Relaxed point defects in W3MoSe8 (P-6m2)

Each is one defect in a periodic cell, named by the atoms that it adds and removes. Nearby atoms may have rearranged, and its site needn't be the most stable one. Unless it was free, the lattice is the bulk crystal's, which may come from another functional.

Ge in place of one Se atom (GeMo9Se71W27, charge -1, atomic moments summing to 0.7 μB), relaxed in r2SCAN+rVV10:
108
Lattice="9.9036 0 0 4.9518 8.5767 0 0 0 26.271" pbc="T T T"
W 4.947 2.856 0.031
W 8.248 2.856 0.032
W 11.549 2.856 0.032
W 6.597 5.715 0.032
W 9.899 5.715 0.032
W 13.2 5.715 0.032
W 8.248 8.574 0.032
W 11.549 8.574 0.032
W 14.85 8.574 0.032
Se 3.301 1.908 1.696
Se 6.602 1.908 1.696
Se 9.904 1.907 1.697
Se 4.951 4.766 1.696
Se 8.253 4.767 1.697
Se 11.554 4.766 1.697
Se 6.602 7.626 1.697
Se 9.903 7.625 1.697
Se 13.205 7.626 1.697
Se 0 0 5.001
Se 3.304 0.006 4.959
Se 6.596 0.006 4.957
Se 1.659 2.858 4.959
Se 4.946 2.854 4.964
Se 8.234 2.857 4.958
Se 3.305 5.707 4.957
Se 6.592 5.702 4.957
Se 9.901 5.715 4.966
W 3.307 1.909 6.627
W 6.599 1.906 6.624
W 9.902 1.941 6.626
W 4.951 4.763 6.624
W 8.247 4.764 6.614
W 11.567 4.764 6.616
W 6.628 7.607 6.626
W 9.908 7.637 6.616
W 13.192 7.616 6.629
Ge 0.001 0 8.262
Se 1.647 2.854 8.283
Se 4.949 2.856 8.281
Se 8.244 2.857 8.28
Se 3.299 5.716 8.286
Se 6.597 5.71 8.281
Se 9.899 5.714 8.266
Se 8.246 8.574 8.284
Se 11.553 8.573 8.286
Se 3.3 1.905 11.418
Se 6.601 1.905 11.418
Se 9.902 1.896 11.41
Se 4.951 4.764 11.418
Se 8.253 4.765 11.419
Se 11.553 4.765 11.418
Se 6.593 7.628 11.41
Se 9.903 7.622 11.417
Se 13.214 7.629 11.41
Mo 4.947 2.855 13.078
Mo 8.25 2.852 13.076
Mo 11.548 2.854 13.076
Mo 6.596 5.716 13.077
Mo 9.899 5.714 13.078
Mo 13.201 5.715 13.076
Mo 8.247 8.571 13.076
Mo 11.551 8.572 13.076
Mo 14.852 8.573 13.081
Se 3.299 1.905 14.733
Se 6.602 1.905 14.734
Se 9.903 1.907 14.736
Se 4.951 4.765 14.734
Se 8.251 4.764 14.733
Se 11.555 4.765 14.734
Se 6.603 7.623 14.735
Se 9.903 7.624 14.734
Se 13.204 7.623 14.735
Se 0.003 0.001 18.014
Se 3.304 0.001 18.014
Se 6.606 0.001 18.014
Se 1.654 2.86 18.014
Se 4.955 2.86 18.014
Se 8.256 2.86 18.014
Se 3.304 5.719 18.014
Se 6.605 5.719 18.014
Se 9.907 5.719 18.014
W 3.309 1.912 19.677
W 6.61 1.912 19.677
W 9.912 1.912 19.677
W 4.96 4.771 19.677
W 8.261 4.771 19.677
W 11.562 4.771 19.677
W 6.61 7.63 19.677
W 9.912 7.63 19.677
W 13.213 7.63 19.677
Se 0.003 0.001 21.34
Se 3.304 0.001 21.34
Se 6.605 0.001 21.34
Se 1.653 2.86 21.34
Se 4.955 2.86 21.34
Se 8.256 2.86 21.34
Se 3.304 5.719 21.34
Se 6.605 5.719 21.34
Se 9.906 5.719 21.34
Se 3.301 1.908 24.642
Se 6.603 1.908 24.642
Se 9.904 1.908 24.642
Se 4.952 4.767 24.642
Se 8.253 4.767 24.642
Se 11.554 4.767 24.642
Se 6.602 7.626 24.642
Se 9.904 7.626 24.642
Se 13.205 7.626 24.642

Ge in place of one Se atom (GeMo19Se151W57, charge -2), relaxed in r2SCAN+rVV10:
228
Lattice="11.5542 8.5767 0 -1.6506 14.2946 0 4.9518 -2.8589 26.271" pbc="T T T"
W 1.649 2.858 0.005
W -0.002 5.718 0.005
W 3.3 5.718 0.005
W 6.601 5.718 0.006
W 1.649 8.577 0.006
W 4.95 8.577 0.006
W 8.251 8.576 0.006
W 11.553 8.577 0.005
W -0.002 11.436 0.005
W 3.3 11.436 0.006
W 6.601 11.436 0.005
W 9.902 11.435 0.005
W 1.649 14.294 0.005
W 4.95 14.294 0.005
W 8.251 14.294 0.005
W 3.299 17.153 0.005
W 6.601 17.153 0.005
W 9.902 17.153 0.006
W 8.252 20.012 0.005
Se 1.649 4.764 1.67
Se 4.95 4.764 1.67
Se -0.002 7.623 1.67
Se 3.299 7.623 1.67
Se 6.601 7.623 1.671
Se 9.902 7.623 1.67
Se 1.648 10.482 1.67
Se 4.95 10.482 1.67
Se 8.251 10.482 1.67
Se 11.552 10.482 1.67
Se -0.002 13.341 1.67
Se 3.299 13.341 1.67
Se 6.6 13.341 1.67
Se 9.902 13.341 1.67
Se 1.648 16.199 1.67
Se 4.95 16.2 1.67
Se 8.251 16.199 1.67
Se 6.601 19.058 1.67
Se 9.902 19.059 1.67
Se 1.649 2.858 4.936
Se 4.951 2.858 4.935
Se 3.3 5.716 4.935
Se 6.603 5.718 4.933
Se 1.652 8.578 4.933
Se 4.953 8.577 4.933
Se 8.257 8.579 4.937
Se 11.556 8.581 4.936
Se 0.002 11.439 4.935
Se 3.304 11.436 4.933
Se 6.607 11.435 4.935
Se 9.909 11.434 4.935
Se 1.65 14.296 4.936
Se 4.955 14.295 4.933
Se 8.257 14.293 4.935
Se 11.555 14.293 4.936
Se 6.604 17.154 4.934
Se 9.905 17.155 4.933
Se 8.255 20.016 4.936
W 3.298 1.907 6.598
W 1.651 4.761 6.599
W 4.952 4.764 6.596
W 8.254 4.765 6.596
W 3.301 7.623 6.596
W 6.603 7.623 6.595
W 9.908 7.627 6.599
W 1.652 10.483 6.596
W 4.954 10.482 6.596
W 8.259 10.484 6.599
W 11.555 10.483 6.605
W -0.002 13.344 6.598
W 3.304 13.342 6.595
W 6.605 13.341 6.596
W 9.905 13.337 6.598
W 4.953 16.2 6.596
W 8.254 16.2 6.596
W 11.555 16.202 6.595
W 9.905 19.06 6.597
Se 1.646 2.856 8.277
Se 4.952 2.86 8.262
Se 3.302 5.717 8.262
Se 6.603 5.718 8.261
Se 9.906 5.72 8.263
Se 1.651 8.578 8.261
Se 4.953 8.577 8.261
Se 8.254 8.577 8.263
Se 11.556 8.584 8.278
Se 3.304 11.437 8.26
Se 6.606 11.436 8.263
Se 9.911 11.433 8.278
Se 1.653 14.295 8.263
Se 4.954 14.295 8.261
Se 8.256 14.294 8.263
Se 11.556 14.296 8.263
Se 6.604 17.154 8.261
Se 9.906 17.155 8.261
Se 11.556 20.014 8.262
Ge 11.556 10.481 11.338
Se 3.271 1.902 11.474
Se 1.633 4.737 11.474
Se 4.94 4.755 11.472
Se 8.254 4.769 11.467
Se 3.294 7.617 11.466
Se 6.601 7.62 11.468
Se 9.92 7.652 11.474
Se 13.192 7.652 11.474
Se 1.653 10.491 11.466
Se 4.963 10.476 11.467
Se 8.29 10.479 11.474
Se 3.309 13.339 11.468
Se 6.62 13.333 11.473
Se 9.924 13.314 11.474
Se 4.951 16.194 11.467
Se 8.262 16.198 11.468
Se 11.554 16.205 11.468
Se 9.906 19.074 11.473
Mo 3.314 -0.006 13.129
Mo 4.954 2.851 13.13
Mo 3.296 5.718 13.131
Mo 6.597 5.714 13.125
Mo 9.901 5.722 13.131
Mo 1.652 8.584 13.126
Mo 4.949 8.571 13.125
Mo 8.247 8.571 13.129
Mo 3.311 11.433 13.126
Mo 6.609 11.428 13.131
Mo 4.962 14.289 13.127
Mo 8.263 14.298 13.132
Mo 11.555 14.307 13.13
Mo 6.605 17.153 13.124
Mo 9.907 17.163 13.128
Mo 11.563 20.018 13.132
Mo 11.557 8.586 13.152
Mo 9.915 11.431 13.153
Mo 13.199 11.429 13.151
Se 3.31 1.892 14.795
Se 6.608 1.9 14.784
Se 4.946 4.758 14.785
Se 8.249 4.763 14.783
Se 3.298 7.623 14.785
Se 6.597 7.616 14.786
Se 9.891 7.623 14.795
Se 13.221 7.624 14.796
Se 1.658 10.487 14.787
Se 4.957 10.475 14.785
Se 8.25 10.468 14.796
Se 11.556 10.481 14.797
Se 3.313 13.336 14.787
Se 6.614 13.336 14.785
Se 9.913 13.353 14.796
Se 13.198 13.35 14.795
Se 8.257 16.206 14.785
Se 11.556 16.21 14.788
Se 9.905 19.069 14.785
Se 3.304 0.001 18.028
Se 4.954 2.86 18.028
Se 8.256 2.86 18.029
Se 3.303 5.718 18.029
Se 6.605 5.719 18.029
Se 9.906 5.719 18.029
Se 13.207 5.719 18.029
Se 4.954 8.578 18.029
Se 8.255 8.578 18.029
Se 11.557 8.578 18.027
Se 3.303 11.437 18.029
Se 6.605 11.437 18.029
Se 9.906 11.436 18.027
Se 13.207 11.436 18.027
Se 4.954 14.295 18.029
Se 8.255 14.295 18.028
Se 11.556 14.295 18.028
Se 9.906 17.155 18.029
Se 13.207 17.154 18.03
W 4.953 -0.952 19.695
W 3.303 1.906 19.694
W 6.604 1.906 19.695
W 4.954 4.765 19.695
W 8.255 4.765 19.695
W 11.556 4.766 19.695
W 3.303 7.624 19.695
W 6.604 7.624 19.695
W 9.905 7.624 19.695
W 13.207 7.624 19.695
W 4.954 10.483 19.695
W 8.255 10.483 19.695
W 11.556 10.483 19.694
W 6.604 13.342 19.695
W 9.905 13.342 19.694
W 13.206 13.341 19.694
W 8.255 16.201 19.695
W 11.556 16.2 19.695
W 13.206 19.06 19.695
Se 6.605 0.001 21.358
Se 4.954 2.86 21.358
Se 8.255 2.86 21.358
Se 3.303 5.718 21.358
Se 6.605 5.719 21.358
Se 9.906 5.719 21.358
Se 13.207 5.719 21.358
Se 4.954 8.578 21.358
Se 8.256 8.578 21.358
Se 11.557 8.578 21.358
Se 14.857 8.578 21.358
Se 3.303 11.437 21.358
Se 6.605 11.437 21.358
Se 9.906 11.436 21.358
Se 13.207 11.436 21.357
Se 8.255 14.295 21.358
Se 11.556 14.295 21.358
Se 9.906 17.154 21.358
Se 13.207 17.154 21.358
Se 4.95 -0.954 24.612
Se 6.6 1.905 24.612
Se 9.901 1.905 24.612
Se 4.95 4.764 24.612
Se 8.251 4.764 24.613
Se 11.552 4.764 24.612
Se 6.6 7.623 24.612
Se 9.902 7.623 24.612
Se 13.203 7.623 24.612
Se 4.95 10.482 24.612
Se 8.251 10.482 24.612
Se 11.552 10.482 24.612
Se 14.853 10.482 24.612
Se 6.6 13.341 24.612
Se 9.901 13.341 24.612
Se 13.203 13.341 24.612
Se 11.552 16.2 24.612
Se 14.853 16.199 24.612
Se 13.203 19.058 24.612
